Relaxed surfaces of KTlBa5Nb8O26 (Cm)

Miller indices refer to the conventional cell with roughly a = 7.9 Å, b = 7.9 Å, c = 19.9 Å, beta = 95.7°. A slab's termination, or an adsorbate's site, needn't be the most stable one. Unless it was free, the lattice is the bulk crystal's, which may come from another functional.

A (001) slab (10 Ba, 2 K, 16 Nb, 52 O and 2 Tl atoms), relaxed in r2SCAN with the first 50 atoms held:
82
Lattice="7.9415 0 0 0 7.9488 0 0 0 36.2167" pbc="T T F"
Ba 0 3.968 13.266
Ba 3.971 3.968 13.272
Ba 0 7.943 13.272
Ba 3.971 7.943 13.266
O 1.986 1.994 13.763
O 5.955 1.994 13.763
O 1.985 5.969 13.763
O 5.957 5.969 13.763
O 1.999 0.01 15.716
O 5.942 0.01 15.716
O 0 2.025 15.714
Nb 1.985 1.965 15.651
O 3.971 1.989 15.719
Nb 5.956 1.965 15.651
O 1.971 3.984 15.716
O 5.97 3.984 15.716
Nb 1.985 5.94 15.651
Nb 5.956 5.94 15.651
O 0 5.963 15.719
O 3.971 5.999 15.714
O 1.982 1.996 17.747
O 5.959 1.996 17.747
O 1.989 5.97 17.747
O 5.953 5.97 17.747
Ba 0 3.968 17.752
K 3.971 3.967 17.752
K 0 7.941 17.752
Ba 3.971 7.942 17.752
O 1.999 0.01 19.781
O 5.942 0.01 19.781
O 0 2.025 19.787
O 3.971 1.989 19.775
O 1.972 3.985 19.781
O 5.97 3.985 19.781
O 0 5.963 19.775
O 3.971 5.999 19.787
Nb 1.985 1.965 19.855
Nb 5.956 1.965 19.855
Nb 1.985 5.939 19.855
Nb 5.956 5.939 19.855
O 1.993 1.994 21.737
O 5.948 1.994 21.737
O 1.978 5.969 21.737
O 5.964 5.969 21.737
Ba 3.971 -0.001 22.249
Ba 0 3.974 22.249
Ba 3.971 3.963 22.25
Ba 0 7.937 22.25
O 0 1.984 24.06
O 3.971 5.959 24.06
Tl 0 7.947 8.11
O 1.841 1.841 9.205
O 6.1 1.841 9.205
O 1.842 6.104 9.206
O 6.1 6.104 9.206
Nb 1.974 1.974 10.911
Nb 5.967 1.974 10.911
Nb 1.974 5.971 10.911
Nb 5.967 5.971 10.911
O 3.971 1.98 11.374
O 1.981 3.973 11.373
O 5.961 3.973 11.373
O 3.971 5.964 11.374
O 0 1.975 11.458
O 0 5.968 11.458
O 1.976 7.947 11.456
O 5.966 7.947 11.456
O 3.971 1.994 24.064
O 1.995 3.975 24.059
O 5.946 3.975 24.059
O 1.988 7.946 24.142
O 5.953 7.946 24.142
O 0 5.955 24.154
Nb 1.99 1.994 24.587
Nb 5.952 1.994 24.587
Nb 1.997 5.949 24.607
Nb 5.944 5.949 24.607
O 2.088 2.124 26.294
O 5.853 2.124 26.294
O 2.135 5.814 26.313
O 5.806 5.814 26.313
Tl 3.971 3.969 27.385

A (130) slab (25 Ba, 5 K, 40 Nb, 130 O and 5 Tl atoms), relaxed in r2SCAN with the first 76 atoms held:
205
Lattice="12.567 0 0 -1.8742 20.4263 0 0 0 28.3359" pbc="T T F"
O 5.659 6.252 11.922
O 11.941 6.288 11.922
Tl 5.667 10.507 12.055
O -0.615 11.803 12.096
Nb -0.614 13.518 12.147
Ba 5.673 15.876 12.221
O -0.623 16.367 12.231
Nb -0.595 18.253 12.299
Nb 1.279 2.03 12.427
O -0.625 20.349 12.356
K 5.674 20.354 12.358
O 1.254 3.911 12.468
Ba 7.552 4.423 12.497
Nb 1.257 6.778 12.575
O 1.226 8.486 12.719
O 1.269 13.996 12.795
O 7.55 13.997 12.789
O 1.264 18.301 12.905
O 7.551 18.303 12.921
O 3.138 1.937 13.029
O 9.426 1.93 13.045
O 3.145 6.249 13.178
O 9.429 6.289 13.179
O 3.157 11.764 13.349
Nb 3.157 13.479 13.403
Ba 9.444 15.832 13.476
O 3.148 16.329 13.488
Nb 3.176 18.215 13.554
O 3.148 20.311 13.605
Ba 9.445 20.315 13.613
Nb 5.05 1.991 13.682
O 5.02 3.872 13.738
Ba 11.313 4.384 13.749
Nb 5.034 6.741 13.812
O 5.065 8.454 13.772
O -1.237 13.959 14.047
O 5.043 13.958 14.041
O -1.279 18.26 14.164
O 5.026 18.261 14.186
O 0.595 1.904 14.289
O 6.9 1.898 14.31
O 0.634 6.175 14.432
O 6.916 6.211 14.433
Tl 0.642 10.43 14.565
O 6.927 11.726 14.606
Nb 6.927 13.441 14.658
Ba 0.648 15.799 14.731
O 6.919 16.291 14.741
Nb 6.946 18.177 14.809
Nb 8.821 1.953 14.937
K 0.649 20.277 14.868
O 6.916 20.272 14.866
O 8.795 3.834 14.978
Ba 2.527 4.347 15.007
Nb 8.799 6.702 15.085
O 8.768 8.409 15.23
O 2.525 13.92 15.299
O 8.811 13.919 15.305
O 2.526 18.226 15.431
O 8.806 18.224 15.415
O 10.68 1.86 15.539
O 4.4 1.854 15.555
O 4.403 6.212 15.689
O 10.687 6.173 15.688
O 10.698 11.688 15.86
Nb 10.698 13.403 15.913
Ba 4.418 15.755 15.986
O 10.689 16.252 15.998
Nb 10.717 18.138 16.064
Ba 4.419 20.238 16.123
O 10.689 20.234 16.115
Nb 0.024 1.914 16.193
O -0.006 3.795 16.248
Ba 6.288 4.307 16.259
Nb 0.008 6.664 16.323
O 0.039 8.377 16.282
O 0.264 13.185 7.333
O -0.172 18.923 7.452
O 1.683 1.559 7.599
O 5.442 18.357 7.932
O 7.256 2.168 8.088
O 0.576 16.057 8.245
Ba 8.837 0.139 8.425
O 7.153 6.662 8.422
O 2.001 8.158 8.423
Nb 0.983 14.16 8.542
Ba 6.925 16.187 8.484
Nb 0.797 17.974 8.526
Ba 8.656 4.667 8.642
O 2.253 4.252 8.741
Ba 0.442 6.143 8.738
O 2.88 14.039 8.687
Nb 2.572 2.463 8.806
O 2.552 18.51 8.823
O 8.713 18.16 9.081
O 4.433 2.021 9.17
O 10.572 2.026 9.19
O 8.74 14.413 9.162
K 0.035 0.094 9.32
Tl 8.902 9.836 9.314
O 10.589 6.235 9.42
O 4.625 6.858 9.535
Nb 4.53 18.363 9.497
Nb 6.409 2.145 9.691
O 4.614 11.908 9.683
O 4.39 16.427 9.729
Nb 3.125 7.986 9.831
Nb 4.44 13.595 9.838
Ba 10.547 16.063 9.759
O 4.486 20.323 9.779
O 6.388 3.957 10.035
Nb 6.555 7.066 10.073
O 6.232 14.191 10.112
O 0.127 14.05 10.224
O 6.854 8.812 10.326
O 0.089 18.238 10.261
O 1.899 1.864 10.502
O 6.284 18.276 10.461
O 8.191 1.867 10.592
O 8.2 11.974 10.626
O 3.545 9.446 10.713
O 8.218 6.212 10.805
O 2.015 6.622 10.763
Nb 8.251 13.7 10.82
Nb 8.193 18.336 10.877
Nb 10.14 2.158 10.959
O 8.248 20.267 10.991
Ba 3.929 0.007 11.069
Ba 3.894 4.59 11.079
O 10.055 8.48 11.098
Ba 2.065 16.117 11.118
O 8.19 16.34 11.09
O 9.989 3.97 11.232
Nb 10.123 6.735 11.177
O 3.738 14.027 11.546
O 10.153 14.07 11.506
O 10.145 18.281 11.614
O 3.633 18.293 11.666
O 5.593 1.942 11.837
O 11.928 1.916 11.865
O 6.301 13.9 16.512
O -0.016 13.87 16.591
Tl 8.11 10.497 16.686
O -0.023 18.249 16.762
O 6.333 18.241 16.857
O 1.796 1.879 16.972
O 8.246 6.034 16.987
O 1.796 6.101 17.018
O 8.29 1.964 17.091
O 1.964 11.573 17.118
Ba 10.085 4.137 17.234
Nb 1.902 13.324 17.158
Ba 8.115 15.522 17.315
K 8.22 20.226 17.321
O 3.847 3.815 17.428
O 1.975 16.209 17.358
Nb 3.754 1.834 17.503
Nb 1.836 18.025 17.474
O 1.902 20.328 17.473
Nb 3.704 6.496 17.602
O 3.821 13.855 17.667
O 3.746 8.205 17.841
O 10.045 13.727 17.772
O 9.965 18.355 17.992
O 5.367 11.27 18.052
O 3.805 18.319 18.096
O 5.74 1.867 18.15
O 11.841 1.939 18.197
O 11.794 6.151 18.293
O 7.323 8.518 18.339
Nb 5.575 12.999 18.334
O 5.82 5.987 18.431
Nb 7.51 6.83 18.537
Nb 5.682 18.158 18.6
Nb 7.553 1.621 18.835
Ba 1.408 4.151 18.75
O 7.464 13.376 18.934
O 1.451 13.774 18.946
O 5.546 16.396 18.921
Ba -0.609 20.098 19
Tl 3.231 10.393 19.054
Ba -0.706 15.04 19.066
O 9.44 10.991 19.162
O 1.232 18.231 19.217
O 5.361 20.199 19.181
O 3.195 1.97 19.346
O 3.259 5.745 19.29
Nb 9.271 12.729 19.288
O 7.383 18.43 19.57
O 9.477 1.321 19.664
O 9.432 16.122 19.694
Nb 9.248 17.9 19.692
O 8.971 6.374 19.788
Nb 11.108 2.144 19.911
O 7.366 3.046 19.934
Nb 10.859 6.03 19.929
Ba 3.323 15.093 19.876
Ba 4.92 3.962 19.961
O 4.925 13.309 20.015
K 2.866 20.109 20.035
O 11.077 4.086 20.111
O 10.391 13.41 20.519
O 10.431 18.722 20.744
O 12.29 1.337 20.915
O 11.671 6.818 21.211

A (010) slab (15 Ba, 3 K, 24 Nb, 78 O and 3 Tl atoms), relaxed in r2SCAN with the first 41 atoms held:
123
Lattice="7.9488 0 0 -1.9754 20.4167 0 0 0 25.8336" pbc="T T F"
O 1.989 8.57 11.871
O 1.979 0 11.974
O 5.953 0 11.981
O -0.01 2.033 11.964
O 3.964 2.033 11.991
Nb 2.009 2.107 11.978
Nb 5.984 2.107 11.977
O 1.98 3.989 11.985
O 5.954 3.989 11.97
O 0.002 6.348 11.978
O 3.976 6.348 11.977
Nb 1.989 6.859 11.968
Nb 5.964 6.859 11.987
O 0.014 11.866 11.977
O 3.988 11.866 11.978
Nb 0.014 13.582 11.977
Nb 3.988 13.582 11.978
O 2.001 14.08 11.973
O 5.975 14.08 11.982
O 0.005 16.433 11.978
O 3.979 16.433 11.977
Nb 0.034 18.32 11.977
Nb 4.008 18.32 11.978
O 1.989 18.386 11.991
O 5.963 18.386 11.964
O 5.964 8.57 12.084
K 0.007 0.004 13.963
Ba 3.981 0.004 13.963
O 1.986 2.027 13.963
O 5.924 2.039 13.963
Ba 0.011 4.502 13.963
Ba 3.975 4.501 13.963
O 5.965 6.312 13.963
O 1.989 6.388 13.963
Tl 5.973 10.569 13.963
O 0.009 14.08 13.963
O 3.993 14.081 13.963
Ba 2.005 15.935 13.963
Ba 5.98 15.941 13.963
O 0.01 18.388 13.963
O 3.949 18.383 13.963
O 5.977 7.259 6.669
O 0.051 12.459 7.519
O 3.987 2.006 7.728
O 2.008 18.47 7.728
O 5.987 0.104 7.826
O 0.005 2.012 7.816
O 5.966 4.013 7.791
O 3.92 12.306 7.78
O 5.94 14.409 7.842
O 5.934 18.473 7.812
O -0.026 20.383 7.812
Nb 5.952 6.092 7.908
O 2.018 14.454 7.853
O -0.009 16.52 7.862
O 3.974 16.521 7.936
Nb 5.894 2.034 7.984
Nb 1.955 2.093 8.007
O 2.012 3.899 7.955
O 0.111 6.035 7.96
O 3.884 6.041 7.96
Nb 0.008 14.083 8.018
Nb 4.011 18.341 8.002
Nb 0.082 18.394 7.991
Nb 3.974 13.982 8.074
Nb 1.986 6.564 8.19
O 1.986 8.287 8.185
O 5.943 2.065 9.847
Ba 0.008 0.013 9.931
K 3.973 0.015 9.936
O 1.977 1.98 9.877
O 5.965 6.31 9.911
O 0.015 14.173 9.929
O 0.016 18.404 9.862
O 3.978 18.443 9.867
Ba -0.005 4.382 10.033
Ba 3.976 4.382 10.047
O 1.991 6.154 10.049
O 3.981 14.202 9.967
Ba 2 16.077 10.019
Ba 5.985 16.074 9.998
Tl 2.029 10.464 10.051
O 1.979 3.983 15.934
O 5.963 3.982 15.947
O 0.01 6.362 15.863
O 3.968 6.359 15.864
O 5.964 8.635 15.906
O 2 14.141 15.888
O 5.975 14.065 15.885
O -0.01 16.433 15.923
O 4.002 16.433 15.925
O -0.008 1.983 15.992
O 3.968 2.007 16.012
Nb 1.988 6.886 15.985
Nb 5.965 6.896 15.956
Nb 0.02 13.612 16.013
Nb 3.98 13.612 16.012
O 1.993 18.382 16.017
O 5.966 18.422 15.996
O 1.99 8.633 16.081
O 0.114 11.863 16.087
O 3.886 11.863 16.085
O 0.001 20.404 16.061
O 3.986 20.405 16.057
Nb 1.983 2.105 16.166
Nb 5.961 2.102 16.169
Nb 0.006 18.328 16.162
Nb 3.988 18.326 16.164
Tl 2 10.664 17.429
O 5.963 6.248 17.743
Ba -0.01 4.645 17.846
O 1.99 6.206 17.752
O 0.026 14.271 17.78
O 3.974 14.271 17.78
Ba 3.99 4.671 17.852
Ba 2 15.872 17.866
Ba 5.975 15.864 17.861
Ba 7.947 0.01 18.006
O 1.89 2.074 18.018
O 6.038 2.071 18.022
O -0.082 18.314 18.02
O 4.061 18.315 18.022
K 3.97 0.013 18.081

A (13-1) slab (25 Ba, 5 K, 40 Nb, 130 O and 5 Tl atoms), relaxed in r2SCAN with the first 74 atoms held:
205
Lattice="12.567 0 0 5.6674 20.5038 0 0 0 28.2971" pbc="T T F"
Nb 1.279 2.33 11.919
O 1.249 0.231 12.106
K 7.549 0.236 12.108
O 3.145 6.61 12.147
O 9.429 6.65 12.144
O 5.043 14.367 12.06
O 11.33 14.369 12.066
Nb 6.946 18.648 12.306
O 3.138 2.312 12.528
O 9.426 2.308 12.544
O 5.065 8.871 12.467
Ba 13.215 16.279 12.52
O 6.919 16.767 12.47
Nb 5.034 7.176 12.717
Nb 6.927 13.929 12.736
Ba 11.313 4.829 12.942
O 6.927 12.221 12.894
O 8.806 18.769 12.902
O 15.093 18.773 12.917
O 5.02 4.32 12.994
Tl 13.209 10.929 13.012
Nb 5.05 2.446 13.169
O 8.811 14.483 13.319
O 15.092 14.483 13.313
O 5.022 0.346 13.35
Ba 11.319 0.351 13.358
O 6.916 6.726 13.397
O 13.201 6.69 13.401
Nb 10.717 18.763 13.556
O 10.689 16.883 13.722
O 6.9 2.43 13.804
O 13.162 2.434 13.782
Ba 16.986 16.388 13.771
O 8.768 9.005 13.919
Nb 8.799 7.293 13.985
Nb 10.698 14.045 13.986
O 10.698 12.336 14.143
O 8.795 4.434 14.23
Ba 2.527 4.946 14.196
O 6.262 18.882 14.157
O 12.568 18.887 14.179
Nb 8.821 2.562 14.42
K 2.523 0.467 14.609
O 8.79 0.462 14.607
O 10.687 6.842 14.648
O 4.403 6.881 14.645
O 6.305 14.6 14.567
O 12.585 14.598 14.561
Nb 14.488 18.879 14.807
O 4.4 2.539 15.045
O 10.68 2.544 15.029
O 12.606 9.102 14.968
Ba 8.189 16.51 15.021
O 14.461 16.999 14.97
Nb 12.576 7.407 15.218
Nb 14.469 14.16 15.237
Ba 6.288 5.06 15.443
O 14.469 12.452 15.395
O 10.068 19.004 15.418
O 16.347 19 15.403
O 12.561 4.551 15.495
Tl 8.183 11.16 15.513
Nb 12.591 2.677 15.67
O 10.066 14.714 15.814
O 16.352 14.714 15.82
Ba 6.294 0.582 15.859
O 12.563 0.577 15.851
O 8.175 6.921 15.902
O 14.458 6.957 15.898
Nb 5.692 18.994 16.057
O 5.664 17.114 16.222
O 1.875 2.662 16.305
O 8.137 2.665 16.283
Ba 11.96 16.619 16.272
O 1.691 2.841 7.236
O 7.318 2.04 7.594
O 5.945 7.026 7.763
O 6.615 18.165 7.767
Ba 9.009 4.18 7.948
O 12.958 18.21 7.971
O 7.274 13.848 8.111
O 8.2 20.464 8.133
Ba 14.545 20.271 8.173
Nb 2.691 1.789 8.259
O 10.727 5.995 8.545
O 4.485 2.306 8.6
Tl 10.802 10.547 8.633
O 12.669 13.748 8.553
Ba 14.214 15.653 8.58
Nb 8.173 18.234 8.628
O 10.505 2.094 8.668
O 8.392 16.474 8.915
O 6.337 4.36 9.121
Ba 12.712 4.517 9.051
O 16.228 18.355 9.098
O 10.202 18.608 9.056
Nb 6.436 2.028 9.168
Nb 6.472 6.25 9.218
Ba 5.827 15.693 9.283
K 18.164 20.303 9.323
O 8.433 11.48 9.416
Nb 8.398 13.253 9.377
O 6.404 0.189 9.463
Nb 12.048 18.305 9.54
O 8.298 6.355 9.562
O 10.164 13.949 9.62
O 16.246 14.325 9.587
O 1.889 6.183 9.811
O 10.315 8.538 9.92
O 1.976 2.18 9.978
O 12.066 16.528 10.008
O 8.12 2.341 10.113
Nb 10.251 6.818 10.18
Nb 12.051 13.517 10.241
O 7.611 18.673 10.413
Nb 10.129 2.171 10.495
O 10.106 4.12 10.547
Ba 3.755 4.498 10.506
O 13.837 18.69 10.481
O 12.027 11.772 10.577
O 10.068 0.212 10.727
Tl 5.417 10.879 10.817
Ba 3.937 0.07 10.87
O 5.557 6.531 10.893
O 7.535 14.164 10.894
O 13.835 14.26 10.933
Nb 15.741 18.411 10.859
O 11.995 6.382 10.965
O 12.008 2.212 11.236
O 13.84 8.754 11.223
Ba 9.589 16.158 11.186
O 5.563 2.294 11.276
Nb 15.756 13.883 11.324
O 15.671 16.606 11.273
Nb 13.873 7.026 11.391
O 15.861 12.126 11.457
O 11.275 18.679 11.711
O 17.602 18.701 11.706
O 1.305 4.192 11.815
Ba 7.681 4.49 11.758
O 3.843 9.322 16.022
Nb 3.799 7.613 16.324
Nb 5.672 14.251 16.349
Ba 9.882 5.118 16.545
O 5.59 12.536 16.515
O 3.829 4.709 16.835
O 7.462 19.096 16.818
Nb 3.822 2.821 17.003
O 13.954 18.911 16.961
K 9.983 0.81 17.112
O 11.905 6.959 17.143
O 5.551 7.149 17.091
O 7.435 14.825 17.096
O 13.928 14.887 17.091
O 3.754 0.615 17.212
Ba 15.748 16.865 17.239
Tl 3.26 11.284 17.274
O 7.424 9.501 17.414
O 9.483 17.191 17.41
Nb 9.444 19.157 17.374
O 5.663 2.665 17.521
O 13.713 9.194 17.518
O 11.949 2.892 17.711
Nb 7.485 7.785 17.675
Nb 9.356 14.459 17.737
Ba 1.433 5.061 17.82
O 7.468 4.825 17.933
O 9.377 12.772 18.015
O 11.392 19.125 17.966
O 17.534 19.088 18.063
Nb 7.406 3.059 18.441
O 9.505 7.479 18.382
O 4.861 14.911 18.4
O 3.139 7.671 18.461
O 11.502 14.98 18.541
O 7.317 0.799 18.689
Ba 1.315 0.868 18.704
O 3.021 2.849 18.726
O 13.221 12.477 18.718
Nb 13.215 14.197 18.703
Ba 7.074 16.884 18.709
Nb 13.211 19.46 18.66
Nb 11.268 7.292 18.856
Nb 14.089 8.523 19.038
O 9.337 2.802 19.056
O 8.827 19.16 19.196
Nb 11.088 3.412 19.323
Ba 5.267 5.714 19.321
O 11.152 5.31 19.386
O 13.37 6.835 19.404
O 6.936 7.43 19.382
O 8.917 15.326 19.37
O 15.154 19.728 19.469
O 11.99 8.836 19.562
Nb 16.818 19.023 19.79
K 4.896 1.22 19.864
O 14.636 14.886 19.879
Ba 10.571 17.179 19.941
O 6.512 3.319 19.976
Nb 16.544 15.166 20.029
O 12.912 18.256 19.992
O 16.873 17.102 20.174
O 12.073 2.577 20.506
O 17.959 20.014 20.682
O 4.72 14.302 21.309

A (100) slab (15 Ba, 3 K, 24 Nb, 78 O and 3 Tl atoms), relaxed in r2SCAN with the first 48 atoms held:
123
Lattice="7.9415 0 0 0 20.5121 0 0 0 27.4661" pbc="T T F"
O 3.971 6.091 11.438
O 0 6.167 11.444
Nb 1.995 6.635 11.489
Nb 5.947 6.635 11.489
O 2.092 8.339 11.654
O 5.849 8.339 11.654
Tl 3.971 10.328 11.856
O 1.99 13.822 12.196
O 5.951 13.822 12.196
Ba 0 15.668 12.379
Ba 3.971 15.674 12.38
O 1.971 18.109 12.599
O 5.97 18.109 12.599
Ba 0 20.133 12.812
K 3.971 20.133 12.812
O 1.972 1.642 12.99
O 5.97 1.642 12.99
Ba 0 4.098 13.239
Ba 3.971 4.097 13.25
O 1.986 5.936 13.418
O 5.956 5.936 13.418
O 1.984 11.427 13.961
O 5.957 11.427 13.961
Nb 1.985 13.134 14.126
Nb 5.956 13.134 14.126
O 0 13.631 14.18
O 3.971 13.631 14.17
O 1.986 15.973 14.392
O 5.955 15.973 14.392
O 0 17.918 14.549
Nb 1.985 17.849 14.603
Nb 5.956 17.849 14.603
O 3.971 17.919 14.586
O 1.982 19.938 14.774
O 5.959 19.938 14.774
O 0 1.459 14.941
O 3.971 1.444 14.976
Nb 1.985 1.521 15.008
Nb 5.956 1.521 15.008
O 1.993 3.397 15.16
O 5.948 3.397 15.16
O 0 5.709 15.393
O 3.971 5.784 15.4
Nb 1.976 6.252 15.445
Nb 5.965 6.252 15.445
O 1.879 7.956 15.61
O 6.063 7.956 15.61
Tl 0 9.945 15.812
O 1.978 14.334 8.429
O 5.964 14.334 8.429
Ba 0 15.96 8.506
Ba 3.971 15.965 8.512
O 2.073 18.414 8.569
O 5.869 18.414 8.569
K 0 0.026 8.717
Ba 3.971 0.016 8.792
O 2.075 2.093 8.976
O 5.867 2.093 8.976
Ba 0 4.638 9.358
Ba 3.971 4.613 9.35
O 1.981 6.186 9.634
O 5.961 6.186 9.634
O 1.905 11.763 9.945
O 6.036 11.763 9.945
Nb 1.978 13.517 10.12
Nb 5.964 13.517 10.12
Tl 0 9.956 10.175
O 0 14.024 10.303
O 3.971 13.957 10.296
Nb 1.989 18.258 10.423
Nb 5.953 18.258 10.423
O 1.998 16.339 10.465
O 5.943 16.339 10.465
O 0 18.299 10.564
O 3.971 18.325 10.591
O 1.996 20.322 10.705
O 5.945 20.322 10.705
Nb 1.987 1.935 10.824
Nb 5.955 1.935 10.824
O 0 1.813 10.96
O 3.971 1.808 10.984
O 1.975 3.789 11.233
O 5.967 3.789 11.233
O 1.979 13.545 16.203
O 5.962 13.545 16.203
Ba 0 15.426 16.347
Ba 3.971 15.419 16.368
O 1.976 17.75 16.691
O 5.965 17.75 16.691
K 0 19.746 16.83
Ba 3.971 19.746 16.832
O 1.977 1.235 17.077
O 5.965 1.235 17.077
Ba 0 3.58 17.129
Ba 3.971 3.584 17.139
O 1.982 5.463 17.4
O 5.959 5.463 17.4
Nb 1.978 13.127 18.058
Nb 5.963 13.127 18.058
O 1.904 11.431 18.157
O 6.038 11.431 18.157
O 0 13.537 18.328
O 3.971 13.469 18.332
O 1.99 15.661 18.442
O 5.951 15.661 18.442
Nb 1.966 17.512 18.552
Nb 5.975 17.512 18.552
O 3.971 17.578 18.733
O 0 17.566 18.825
Nb 1.966 1.081 18.948
Nb 5.976 1.081 18.948
O 2.016 19.54 18.921
O 5.926 19.54 18.921
O 3.971 0.978 19.095
O 0 0.961 19.187
O 1.981 2.908 19.276
O 5.96 2.908 19.276
Nb 1.984 5.283 19.336
Nb 5.957 5.283 19.336
O 0 4.878 19.408
O 3.971 4.883 19.411
O 1.978 6.754 20.18
O 5.963 6.754 20.18

A (31-1) slab (25 Ba, 5 K, 40 Nb, 130 O and 5 Tl atoms), relaxed in r2SCAN with the first 76 atoms held:
205
Lattice="12.5577 0 0 4.3993 20.4267 0 0 0 28.3301" pbc="T T F"
O 3.145 6.432 11.939
O 9.421 6.432 11.933
O 3.245 11.938 12.133
Nb 3.153 13.65 12.156
Ba 9.42 16.005 12.235
O 15.698 16.518 12.231
Nb 15.696 18.398 12.32
K 5.022 0.074 12.372
O 11.309 0.079 12.358
Nb 11.296 2.174 12.452
O 11.305 4.061 12.483
Ba 5.023 4.552 12.511
Nb 11.303 6.91 12.581
O 11.304 8.625 12.635
Tl 5.025 9.921 12.673
O 11.306 14.14 12.796
O 5.027 14.176 12.798
O 5.04 18.449 12.894
O 11.323 18.453 12.924
O 0.641 2.093 13.021
O 6.924 2.089 13.052
O 6.903 6.393 13.192
O 13.184 6.391 13.198
O 6.81 11.901 13.321
Nb 6.902 13.611 13.406
Ba 13.19 15.967 13.481
O 6.921 16.479 13.492
O 2.512 0.04 13.612
Ba 8.789 0.035 13.628
Nb 6.905 18.359 13.576
Nb 2.505 2.135 13.708
O 2.515 4.022 13.74
Ba 8.789 4.519 13.767
Nb 2.512 6.871 13.837
O 2.511 8.586 13.891
O 8.794 14.062 14.051
O 15.073 14.101 14.052
O 8.795 18.42 14.184
O 15.064 18.414 14.172
O 4.396 2.047 14.311
O 10.664 2.05 14.299
O 4.396 6.353 14.445
O 10.679 6.353 14.451
O 10.779 11.86 14.645
Nb 10.686 13.571 14.668
Ba 4.396 15.926 14.747
O 10.673 16.44 14.743
Nb 10.671 18.32 14.832
O 6.285 0.001 14.87
K 16.955 20.422 14.884
Nb 6.272 2.095 14.964
O 6.28 3.982 14.995
Ba 12.556 4.473 15.023
Nb 6.278 6.832 15.093
O 6.279 8.546 15.147
Tl 12.558 9.843 15.185
O 6.282 14.062 15.308
O 12.561 14.098 15.311
O 6.299 18.375 15.437
O 12.573 18.37 15.406
O 8.174 2.014 15.533
O 1.9 2.011 15.564
O 1.878 6.314 15.704
O 8.16 6.312 15.711
O 14.343 11.823 15.833
Nb 14.435 13.532 15.918
Ba 8.166 15.888 15.993
O 14.454 16.4 16.004
Nb 14.438 18.28 16.089
Ba 8.164 20.383 16.14
O 14.444 20.388 16.124
Nb 10.038 2.056 16.22
O 10.049 3.943 16.252
Ba 3.765 4.44 16.28
Nb 10.045 6.792 16.349
O 10.044 8.507 16.403
O 4.013 13.378 7.328
O 16.141 19.04 7.461
O 11.689 1.699 7.627
O 9.227 18.513 7.947
O 11.572 6.904 8.033
O 4.791 2.303 8.085
O 4.404 16.203 8.298
Ba 6.375 0.281 8.401
O 4.505 6.938 8.429
Ba 10.646 16.298 8.481
Nb 4.576 18.128 8.546
Ba 5.994 5.052 8.569
Nb 4.763 14.293 8.559
O 6.663 14.11 8.694
Nb 12.719 2.489 8.813
O 12.548 4.275 8.822
O 6.323 18.708 8.84
O 2.007 1.978 9.149
O 12.47 18.277 9.09
O 8.167 2.184 9.214
Nb 12.731 7.545 9.242
O 12.469 14.565 9.168
K 10.106 0.207 9.331
Ba 10.117 5.199 9.426
O 7.985 6.475 9.479
O 1.974 6.909 9.527
O 12.463 9.271 9.455
Nb 8.295 18.52 9.501
Nb 3.932 2.259 9.674
Ba 14.292 16.186 9.747
O 8.129 16.597 9.743
O 3.919 0.036 9.817
O 8.253 11.95 9.864
Nb 8.167 13.655 9.892
O 3.874 4.061 10.039
Nb 3.882 7.308 10.096
O 9.945 14.288 10.107
O 3.898 14.178 10.239
O 16.413 18.393 10.272
O 4.08 9.017 10.439
O 11.97 2.007 10.521
Tl 10.255 10.028 10.47
O 10.047 18.387 10.482
O 5.72 1.995 10.593
O 11.862 12.127 10.632
O 5.615 6.452 10.834
O 11.948 6.564 10.771
Nb 11.996 13.832 10.825
Nb 11.933 18.467 10.88
Nb 7.616 2.304 10.951
O 12.024 20.402 10.985
Ba 1.433 0.137 11.109
Ba 1.424 4.702 11.124
Ba 5.82 16.282 11.123
O 11.963 16.472 11.12
O 7.541 4.12 11.222
Nb 7.508 6.973 11.221
O 7.494 8.705 11.308
O 13.915 14.173 11.513
O 7.474 14.196 11.57
O 13.905 18.434 11.63
O 7.415 18.449 11.699
O 3.106 2.086 11.875
O 9.425 2.072 11.887
O 10.054 14.063 16.528
O 3.726 13.966 16.608
O 16.286 18.41 16.792
O 10.101 18.378 16.879
O 11.838 2.033 17.009
O 5.717 6.233 17.012
O 5.784 2.103 17.118
O 11.843 6.233 17.053
O 5.806 11.69 17.127
Ba 7.549 4.287 17.241
Nb 5.667 13.429 17.153
Ba 11.854 15.688 17.305
K 11.964 20.368 17.33
O 5.7 16.355 17.37
O 1.264 0.062 17.486
Nb 1.221 1.984 17.516
O 1.332 3.979 17.452
Tl 7.383 9.794 17.451
Nb 5.579 18.168 17.485
Nb 13.74 6.568 17.616
O 7.573 13.995 17.679
O 13.787 13.895 17.776
O 13.88 8.289 17.853
O 9.145 11.421 18.012
O 13.701 18.497 18.008
O 7.556 18.466 18.092
O 3.229 2.023 18.169
O 9.301 2.101 18.212
O 9.259 6.253 18.327
Nb 9.318 13.14 18.318
O 3.319 6.093 18.477
O 4.682 8.694 18.479
Nb 4.968 6.999 18.568
Nb 9.422 18.292 18.617
Ba 11.439 4.274 18.783
Nb 5.029 1.748 18.86
O 11.229 13.541 18.947
O 5.188 13.905 18.936
O 9.272 16.535 18.939
Ba 15.634 15.209 19
Ba 15.702 20.236 19.007
O 13.166 11.082 19.067
Nb 12.991 12.863 19.219
O 4.993 18.385 19.233
O 9.105 20.331 19.204
O 13.311 5.868 19.328
O 0.695 2.117 19.368
O 11.124 18.548 19.598
O 6.962 1.418 19.686
O 13.206 16.259 19.709
Nb 12.992 18.033 19.713
O 6.426 6.541 19.821
Nb 8.569 2.279 19.934
Tl 2.083 9.495 19.871
Ba 7.076 15.173 19.909
O 4.859 3.146 19.992
Ba 2.419 4.076 19.996
Nb 8.309 6.158 19.954
O 8.735 13.469 20.019
K 6.614 20.256 20.051
O 8.506 4.217 20.157
O 14.065 13.482 20.5
O 14.17 18.869 20.76
O 9.777 1.487 20.921
O 9.123 6.961 21.227
